Relaxed structures: In0.3125Ga0.6875As/In0.3125Al0.6875As on In0.25Al0.75As(110)

Each layer is strained to the substrate's lattice, and an alloy is one quasirandom cell.

Bulk In0.3125Ga0.6875As, strained in its (110) plane (16 As, 11 Ga and 5 In atoms), relaxed in r2SCAN+rVV10:
32
Lattice="8.1614 0 0 0 11.542 0 0 0 8.1992" pbc="T T T"
As 2.038 10.01 0.926
In 4.117 0.002 1.032
In 8.121 0.001 1.034
As 6.102 4.329 1.011
Ga 4.11 5.772 1.024
Ga 8.125 5.772 1.024
As 6.119 9.895 1.037
As 2.051 4.436 1.115
As 0.005 1.619 3.076
Ga 2.06 2.976 3.093
Ga 6.105 2.96 3.091
As 4.18 7.106 3.076
As 8.059 7.129 3.087
In 2.054 8.591 3.095
Ga 6.103 8.573 3.091
As 4.081 1.527 3.168
As 2.042 4.46 5.037
Ga 4.123 0 5.123
In 8.13 0.002 5.118
As 6.118 4.352 5.139
Ga 4.113 5.772 5.124
Ga 8.127 5.773 5.123
As 6.034 9.986 5.109
As 2.136 10.103 5.219
As 4.189 1.46 7.082
As 8.057 1.553 7.177
In 2.065 2.964 7.161
Ga 6.101 2.959 7.159
As 0.001 7.184 7.157
As 4.079 7.161 7.171
Ga 2.057 8.587 7.152
Ga 6.105 8.574 7.156

A superlattice of the two layers (22 Al, 64 As, 22 Ga and 20 In atoms), relaxed in r2SCAN:
128
Lattice="8.1614 0 0 0 11.542 0 0 0 32.8191" pbc="T T T"
As 2.038 10.009 0.919
In 4.115 0.006 1.027
In 8.122 0.003 1.031
As 6.104 4.326 1.009
Ga 4.112 5.773 1.022
Ga 8.125 5.773 1.023
As 6.118 9.896 1.031
As 2.052 4.435 1.109
As 0.006 1.62 3.074
Ga 2.06 2.979 3.09
Ga 6.105 2.962 3.09
As 4.179 7.108 3.074
As 8.06 7.131 3.085
In 2.053 8.595 3.092
Ga 6.103 8.576 3.089
As 4.081 1.528 3.163
As 2.042 4.46 5.036
Ga 4.123 0.002 5.122
In 8.13 0.003 5.116
As 6.118 4.354 5.137
Ga 4.113 5.775 5.123
Ga 8.127 5.776 5.122
As 6.034 9.988 5.109
As 2.137 10.104 5.217
As 4.191 1.462 7.082
As 8.056 1.554 7.176
In 2.064 2.963 7.161
Ga 6.101 2.962 7.158
As 0.001 7.185 7.157
As 4.08 7.162 7.171
Ga 2.058 8.59 7.151
Ga 6.105 8.576 7.156
As 2.038 10.011 9.126
In 4.117 0.004 9.233
In 8.12 0.003 9.234
As 6.103 4.331 9.211
Ga 4.11 5.773 9.224
Ga 8.126 5.773 9.224
As 6.118 9.896 9.237
As 2.052 4.436 9.314
As 0.006 1.621 11.278
Ga 2.06 2.98 11.295
Ga 6.105 2.963 11.292
As 4.18 7.107 11.275
As 8.059 7.13 11.286
In 2.054 8.593 11.295
Ga 6.103 8.574 11.291
As 4.081 1.528 11.37
As 2.042 4.461 13.241
Ga 4.123 0.003 13.327
In 8.13 0.004 13.32
As 6.119 4.354 13.339
Ga 4.113 5.776 13.324
Ga 8.128 5.777 13.324
As 6.035 9.989 13.309
As 2.137 10.105 13.42
As 4.191 1.464 15.288
As 8.057 1.553 15.38
In 2.064 2.965 15.367
Ga 6.103 2.964 15.362
As 0.002 7.185 15.36
As 4.08 7.16 15.374
Ga 2.059 8.59 15.352
Ga 6.105 8.577 15.354
As 2.04 10.009 17.333
In 4.118 0.008 17.44
In 8.121 0.001 17.439
As 6.106 4.335 17.418
Al 4.107 5.769 17.425
Al 8.131 5.771 17.424
As 6.117 9.894 17.439
As 2.049 4.439 17.527
As 0.002 1.621 19.484
Al 2.059 2.967 19.496
Al 6.105 2.96 19.494
As 4.19 7.095 19.481
As 8.053 7.118 19.489
In 2.055 8.582 19.501
Al 6.106 8.578 19.495
As 4.082 1.531 19.583
As 2.041 4.461 21.434
As 6.119 4.352 21.542
Al 4.11 5.771 21.534
Al 8.131 5.773 21.533
As 6.021 9.982 21.518
Al 4.115 11.541 21.529
In 8.128 11.537 21.524
As 2.139 10.095 21.631
As 4.194 1.462 23.483
As 8.055 1.553 23.584
In 2.065 2.966 23.57
Al 6.102 2.964 23.569
As 4.079 7.16 23.581
As 8.161 7.182 23.569
Al 2.054 8.582 23.563
Al 6.105 8.575 23.564
As 2.04 10.005 25.534
In 4.115 0.008 25.642
In 8.123 0 25.645
As 6.105 4.329 25.624
Al 4.108 5.77 25.632
Al 8.128 5.77 25.632
As 6.117 9.891 25.643
As 2.049 4.438 25.732
As 0.002 1.619 27.688
Al 2.059 2.964 27.7
Al 6.104 2.959 27.702
As 4.19 7.096 27.688
As 8.053 7.119 27.697
In 2.054 8.583 27.706
Al 6.106 8.58 27.702
As 4.082 1.528 27.785
As 2.041 4.46 29.637
As 6.119 4.352 29.748
Al 4.11 5.769 29.741
Al 8.131 5.771 29.74
As 6.021 9.98 29.727
Al 4.115 11.54 29.733
In 8.127 11.536 29.729
As 2.138 10.093 29.837
As 4.194 1.46 31.687
As 8.055 1.553 31.788
In 2.066 2.963 31.772
Al 6.102 2.961 31.771
As -0.001 7.183 31.774
As 4.08 7.163 31.786
Al 2.054 8.582 31.772
Al 6.106 8.573 31.775
